Relaxed structures from a DFT study of SiHBr2 adsorbed on Si-terminated tetragonal MoSi2(112)

They can include metastable forms and reference structures, such as a clean host or a free molecule. Learned potentials proposed many of the starting structures, and made any amorphous part.

A slab (Br2HMo24Si61), relaxed in rev-vdW-DF2 with the first 48 atoms held:
88
Lattice="12.8556 0 0 -3.222 9.6417 0 0 0 25" pbc="T T F"
Si 3.178 3.18 6
Si 9.606 3.18 6
Si -0.039 6.394 6
Si 6.389 6.394 6
Si 3.172 9.608 6
Si 9.6 9.608 6
Si 5.609 2.397 6.673
Si 12.036 2.397 6.673
Si 2.392 5.611 6.673
Si 8.82 5.611 6.673
Si -0.825 8.825 6.673
Si 5.603 8.825 6.673
Mo 1.581 1.583 7.321
Mo 8.009 1.583 7.321
Mo 4.793 4.797 7.321
Mo 11.22 4.797 7.321
Mo 1.576 8.011 7.321
Mo 8.004 8.011 7.321
Si 3.982 0.769 7.968
Si 10.41 0.769 7.968
Si 0.765 3.983 7.968
Si 7.193 3.983 7.968
Si 3.977 7.197 7.968
Si 10.404 7.197 7.968
Si 3.196 3.199 8.641
Si 9.624 3.199 8.641
Si -0.02 6.413 8.641
Si 6.407 6.413 8.641
Si 3.191 9.627 8.641
Si 9.619 9.627 8.641
Mo 5.597 2.385 9.289
Mo 12.024 2.385 9.289
Mo 2.38 5.599 9.289
Mo 8.808 5.599 9.289
Mo -0.836 8.813 9.289
Mo 5.591 8.813 9.289
Si 1.57 1.571 9.937
Si 7.997 1.571 9.937
Si 4.781 4.785 9.937
Si 11.209 4.785 9.937
Si 1.564 7.999 9.937
Si 7.992 7.999 9.937
Si 4 0.787 10.609
Si 10.428 0.787 10.609
Si 0.784 4.001 10.609
Si 7.212 4.001 10.609
Si 3.995 7.215 10.609
Si 10.423 7.215 10.609
Mo 3.19 3.192 11.266
Mo 9.615 3.189 11.263
Mo -0.027 6.403 11.264
Mo 6.41 6.4 11.256
Mo 3.18 9.624 11.261
Mo 9.612 9.618 11.262
Si 5.605 2.405 11.847
Si 12.032 2.403 11.848
Si 8.816 5.618 11.848
Si -0.824 8.831 11.846
Si 5.608 8.83 11.844
Si 2.396 5.614 11.854
Si 1.592 1.568 12.727
Si 8.017 1.566 12.723
Si 4.794 4.798 12.748
Si 11.229 4.784 12.731
Si 1.594 7.992 12.74
Si 8.012 7.997 12.731
Mo 4.019 7.228 13.134
Mo 4.023 0.81 13.175
Mo 10.449 0.805 13.175
Mo 0.8 4.015 13.165
Mo 7.23 4.017 13.169
Mo -2.407 7.233 13.17
Si 9.643 3.145 13.862
Si 3.197 3.164 13.857
Si 0.019 6.35 13.862
Si 6.418 6.361 13.866
Si 3.21 9.553 13.871
Si 9.64 9.572 13.86
Si -0.59 2.296 14.316
Si 5.827 2.287 14.315
Si 9.027 5.514 14.318
Si -0.6 8.719 14.314
Si 5.764 8.734 14.307
Si 2.606 5.51 14.42
Si 2.669 5.687 16.756
Br 1.922 7.731 17.331
Br 4.821 5.482 17.384
H 1.896 4.704 17.57

A slab (Br2HMo24Si61), relaxed in rev-vdW-DF2 with the first 48 atoms held:
88
Lattice="12.8556 0 0 -3.222 9.6417 0 0 0 25" pbc="T T F"
Si 3.178 3.18 6
Si 9.606 3.18 6
Si -0.039 6.394 6
Si 6.389 6.394 6
Si 3.172 9.608 6
Si 9.6 9.608 6
Si 5.609 2.397 6.673
Si 12.036 2.397 6.673
Si 2.392 5.611 6.673
Si 8.82 5.611 6.673
Si -0.825 8.825 6.673
Si 5.603 8.825 6.673
Mo 1.581 1.583 7.321
Mo 8.009 1.583 7.321
Mo 4.793 4.797 7.321
Mo 11.22 4.797 7.321
Mo 1.576 8.011 7.321
Mo 8.004 8.011 7.321
Si 3.982 0.769 7.968
Si 10.41 0.769 7.968
Si 0.765 3.983 7.968
Si 7.193 3.983 7.968
Si 3.977 7.197 7.968
Si 10.404 7.197 7.968
Si 3.196 3.199 8.641
Si 9.624 3.199 8.641
Si -0.02 6.413 8.641
Si 6.407 6.413 8.641
Si 3.191 9.627 8.641
Si 9.619 9.627 8.641
Mo 5.597 2.385 9.289
Mo 12.024 2.385 9.289
Mo 2.38 5.599 9.289
Mo 8.808 5.599 9.289
Mo -0.836 8.813 9.289
Mo 5.591 8.813 9.289
Si 1.57 1.571 9.937
Si 7.997 1.571 9.937
Si 4.781 4.785 9.937
Si 11.209 4.785 9.937
Si 1.564 7.999 9.937
Si 7.992 7.999 9.937
Si 4 0.787 10.609
Si 10.428 0.787 10.609
Si 0.784 4.001 10.609
Si 7.212 4.001 10.609
Si 3.995 7.215 10.609
Si 10.423 7.215 10.609
Mo 3.187 3.189 11.264
Mo 9.619 3.191 11.263
Mo -0.02 6.401 11.256
Mo 6.4 6.403 11.261
Mo 3.185 9.617 11.262
Mo 9.608 9.621 11.261
Si 5.604 2.404 11.846
Si 12.033 2.404 11.846
Si 2.387 5.62 11.847
Si -0.82 8.83 11.844
Si 5.603 8.831 11.845
Si 8.823 5.614 11.858
Si 1.588 1.566 12.726
Si 8.022 1.568 12.724
Si 4.804 4.783 12.726
Si 11.223 4.797 12.737
Si 1.586 7.997 12.734
Si 8.021 7.99 12.738
Mo -2.411 7.227 13.148
Mo 4.023 0.806 13.174
Mo 10.452 0.81 13.174
Mo 0.801 4.018 13.17
Mo 7.229 4.016 13.158
Mo 4.022 7.234 13.169
Si 3.216 3.139 13.864
Si 9.62 3.156 13.858
Si 6.445 6.341 13.864
Si -0.003 6.36 13.859
Si 3.215 9.568 13.863
Si 9.639 9.558 13.867
Si -0.607 2.292 14.314
Si 5.857 2.288 14.312
Si 2.625 5.499 14.314
Si -0.653 8.731 14.306
Si 5.845 8.704 14.309
Si 9.042 5.492 14.432
Si 8.939 5.433 16.78
Br 8.673 3.314 17.492
H 10.143 5.957 17.489
Br 7.209 6.691 17.491

A slab (Br2HMo24Si61), relaxed in rev-vdW-DF2 with the first 48 atoms held:
88
Lattice="12.8556 0 0 -3.222 9.6417 0 0 0 25" pbc="T T F"
Si 3.178 3.18 6
Si 9.606 3.18 6
Si -0.039 6.394 6
Si 6.389 6.394 6
Si 3.172 9.608 6
Si 9.6 9.608 6
Si 5.609 2.397 6.673
Si 12.036 2.397 6.673
Si 2.392 5.611 6.673
Si 8.82 5.611 6.673
Si -0.825 8.825 6.673
Si 5.603 8.825 6.673
Mo 1.581 1.583 7.321
Mo 8.009 1.583 7.321
Mo 4.793 4.797 7.321
Mo 11.22 4.797 7.321
Mo 1.576 8.011 7.321
Mo 8.004 8.011 7.321
Si 3.982 0.769 7.968
Si 10.41 0.769 7.968
Si 0.765 3.983 7.968
Si 7.193 3.983 7.968
Si 3.977 7.197 7.968
Si 10.404 7.197 7.968
Si 3.196 3.199 8.641
Si 9.624 3.199 8.641
Si -0.02 6.413 8.641
Si 6.407 6.413 8.641
Si 3.191 9.627 8.641
Si 9.619 9.627 8.641
Mo 5.597 2.385 9.289
Mo 12.024 2.385 9.289
Mo 2.38 5.599 9.289
Mo 8.808 5.599 9.289
Mo -0.836 8.813 9.289
Mo 5.591 8.813 9.289
Si 1.57 1.571 9.937
Si 7.997 1.571 9.937
Si 4.781 4.785 9.937
Si 11.209 4.785 9.937
Si 1.564 7.999 9.937
Si 7.992 7.999 9.937
Si 4 0.787 10.609
Si 10.428 0.787 10.609
Si 0.784 4.001 10.609
Si 7.212 4.001 10.609
Si 3.995 7.215 10.609
Si 10.423 7.215 10.609
Mo 3.187 3.189 11.264
Mo 9.618 3.19 11.261
Mo -0.019 6.401 11.257
Mo 6.402 6.405 11.268
Mo 3.185 9.617 11.263
Mo 9.607 9.623 11.26
Si 5.603 2.405 11.846
Si 12.033 2.405 11.846
Si 2.389 5.617 11.848
Si -0.821 8.831 11.843
Si 5.604 8.83 11.847
Si 8.825 5.613 11.857
Si 1.589 1.567 12.728
Si 8.021 1.569 12.723
Si 4.802 4.784 12.734
Si 11.219 4.797 12.747
Si 1.585 7.996 12.728
Si 8.023 7.995 12.732
Mo -2.411 7.228 13.14
Mo 4.023 0.806 13.174
Mo 10.451 0.809 13.174
Mo 0.801 4.017 13.167
Mo 7.23 4.015 13.158
Mo 4.019 7.233 13.169
Si 3.216 3.146 13.863
Si 9.619 3.159 13.856
Si 6.448 6.348 13.87
Si -0.011 6.356 13.867
Si 3.212 9.57 13.862
Si 9.64 9.56 13.864
Si -0.612 2.296 14.315
Si 5.847 2.295 14.31
Si 2.594 5.516 14.318
Si -0.649 8.725 14.303
Si 5.817 8.724 14.315
Si 9.042 5.501 14.435
Si 9.202 5.36 16.776
Br -1.473 5.554 17.309
Br 8.487 3.353 17.497
H 8.478 6.388 17.581

A slab (Br2HMo24Si61), relaxed in rev-vdW-DF2 with the first 48 atoms held:
88
Lattice="12.8556 0 0 -3.222 9.6417 0 0 0 25" pbc="T T F"
Si 3.178 3.18 6
Si 9.606 3.18 6
Si -0.039 6.394 6
Si 6.389 6.394 6
Si 3.172 9.608 6
Si 9.6 9.608 6
Si 5.609 2.397 6.673
Si 12.036 2.397 6.673
Si 2.392 5.611 6.673
Si 8.82 5.611 6.673
Si -0.825 8.825 6.673
Si 5.603 8.825 6.673
Mo 1.581 1.583 7.321
Mo 8.009 1.583 7.321
Mo 4.793 4.797 7.321
Mo 11.22 4.797 7.321
Mo 1.576 8.011 7.321
Mo 8.004 8.011 7.321
Si 3.982 0.769 7.968
Si 10.41 0.769 7.968
Si 0.765 3.983 7.968
Si 7.193 3.983 7.968
Si 3.977 7.197 7.968
Si 10.404 7.197 7.968
Si 3.196 3.199 8.641
Si 9.624 3.199 8.641
Si -0.02 6.413 8.641
Si 6.407 6.413 8.641
Si 3.191 9.627 8.641
Si 9.619 9.627 8.641
Mo 5.597 2.385 9.289
Mo 12.024 2.385 9.289
Mo 2.38 5.599 9.289
Mo 8.808 5.599 9.289
Mo -0.836 8.813 9.289
Mo 5.591 8.813 9.289
Si 1.57 1.571 9.937
Si 7.997 1.571 9.937
Si 4.781 4.785 9.937
Si 11.209 4.785 9.937
Si 1.564 7.999 9.937
Si 7.992 7.999 9.937
Si 4 0.787 10.609
Si 10.428 0.787 10.609
Si 0.784 4.001 10.609
Si 7.212 4.001 10.609
Si 3.995 7.215 10.609
Si 10.423 7.215 10.609
Mo 3.185 3.195 11.26
Mo 9.618 3.19 11.263
Mo -0.026 6.404 11.261
Mo 6.398 6.403 11.264
Mo 3.192 9.615 11.257
Mo 9.613 9.619 11.268
Si 5.612 2.404 11.843
Si 12.037 2.403 11.847
Si 2.388 5.619 11.846
Si 8.815 5.619 11.846
Si 5.6 8.831 11.848
Si -0.819 8.826 11.857
Si 1.601 1.567 12.732
Si 8.019 1.568 12.728
Si 4.8 4.781 12.727
Si 11.232 4.783 12.723
Si 1.575 8.01 12.748
Si 8.013 7.998 12.733
Mo 4.022 0.8 13.141
Mo 10.452 0.805 13.169
Mo 0.807 4.023 13.174
Mo 7.234 4.019 13.175
Mo -2.414 7.229 13.159
Mo 4.012 7.231 13.167
Si 3.218 3.131 13.864
Si 9.645 3.142 13.862
Si -0.025 6.372 13.856
Si 6.427 6.36 13.863
Si 3.2 9.569 13.867
Si 9.659 9.561 13.87
Si -0.603 2.295 14.315
Si 5.786 2.296 14.303
Si 2.603 5.508 14.315
Si 9.06 5.508 14.311
Si 5.807 8.729 14.318
Si -0.602 8.714 14.436
Si -0.44 8.57 16.776
Br 1.742 8.76 17.307
Br -1.158 6.565 17.498
H -1.161 9.6 17.582

A slab (Br2HMo24Si61), relaxed in rev-vdW-DF2 with the first 48 atoms held:
88
Lattice="12.8556 0 0 -3.222 9.6417 0 0 0 25" pbc="T T F"
Si 3.178 3.18 6
Si 9.606 3.18 6
Si -0.039 6.394 6
Si 6.389 6.394 6
Si 3.172 9.608 6
Si 9.6 9.608 6
Si 5.609 2.397 6.673
Si 12.036 2.397 6.673
Si 2.392 5.611 6.673
Si 8.82 5.611 6.673
Si -0.825 8.825 6.673
Si 5.603 8.825 6.673
Mo 1.581 1.583 7.321
Mo 8.009 1.583 7.321
Mo 4.793 4.797 7.321
Mo 11.22 4.797 7.321
Mo 1.576 8.011 7.321
Mo 8.004 8.011 7.321
Si 3.982 0.769 7.968
Si 10.41 0.769 7.968
Si 0.765 3.983 7.968
Si 7.193 3.983 7.968
Si 3.977 7.197 7.968
Si 10.404 7.197 7.968
Si 3.196 3.199 8.641
Si 9.624 3.199 8.641
Si -0.02 6.413 8.641
Si 6.407 6.413 8.641
Si 3.191 9.627 8.641
Si 9.619 9.627 8.641
Mo 5.597 2.385 9.289
Mo 12.024 2.385 9.289
Mo 2.38 5.599 9.289
Mo 8.808 5.599 9.289
Mo -0.836 8.813 9.289
Mo 5.591 8.813 9.289
Si 1.57 1.571 9.937
Si 7.997 1.571 9.937
Si 4.781 4.785 9.937
Si 11.209 4.785 9.937
Si 1.564 7.999 9.937
Si 7.992 7.999 9.937
Si 4 0.787 10.609
Si 10.428 0.787 10.609
Si 0.784 4.001 10.609
Si 7.212 4.001 10.609
Si 3.995 7.215 10.609
Si 10.423 7.215 10.609
Mo 3.185 3.195 11.259
Mo 9.618 3.19 11.263
Mo -0.026 6.404 11.261
Mo 6.399 6.403 11.263
Mo 3.192 9.615 11.257
Mo 9.613 9.619 11.268
Si 5.612 2.403 11.843
Si 12.037 2.402 11.847
Si 2.389 5.619 11.846
Si 8.815 5.619 11.846
Si 5.6 8.83 11.848
Si -0.819 8.826 11.857
Si 1.6 1.567 12.733
Si 8.019 1.568 12.728
Si 4.8 4.781 12.727
Si 11.232 4.783 12.725
Si 8.012 7.998 12.734
Si 1.575 8.01 12.751
Mo 4.021 0.801 13.141
Mo 10.453 0.805 13.169
Mo 0.807 4.023 13.174
Mo 7.234 4.019 13.175
Mo -2.415 7.229 13.158
Mo 4.013 7.231 13.167
Si 3.218 3.133 13.862
Si 9.645 3.142 13.863
Si -0.025 6.373 13.855
Si 6.427 6.361 13.862
Si -3.197 9.563 13.869
Si 3.2 9.57 13.867
Si -0.608 2.3 14.316
Si 5.786 2.295 14.303
Si 2.601 5.51 14.316
Si 9.058 5.508 14.311
Si 5.803 8.733 14.319
Si -0.605 8.715 14.434
Si -0.43 8.574 16.774
Br 1.755 8.768 17.291
Br -1.142 6.571 17.508
H -1.145 9.609 17.578
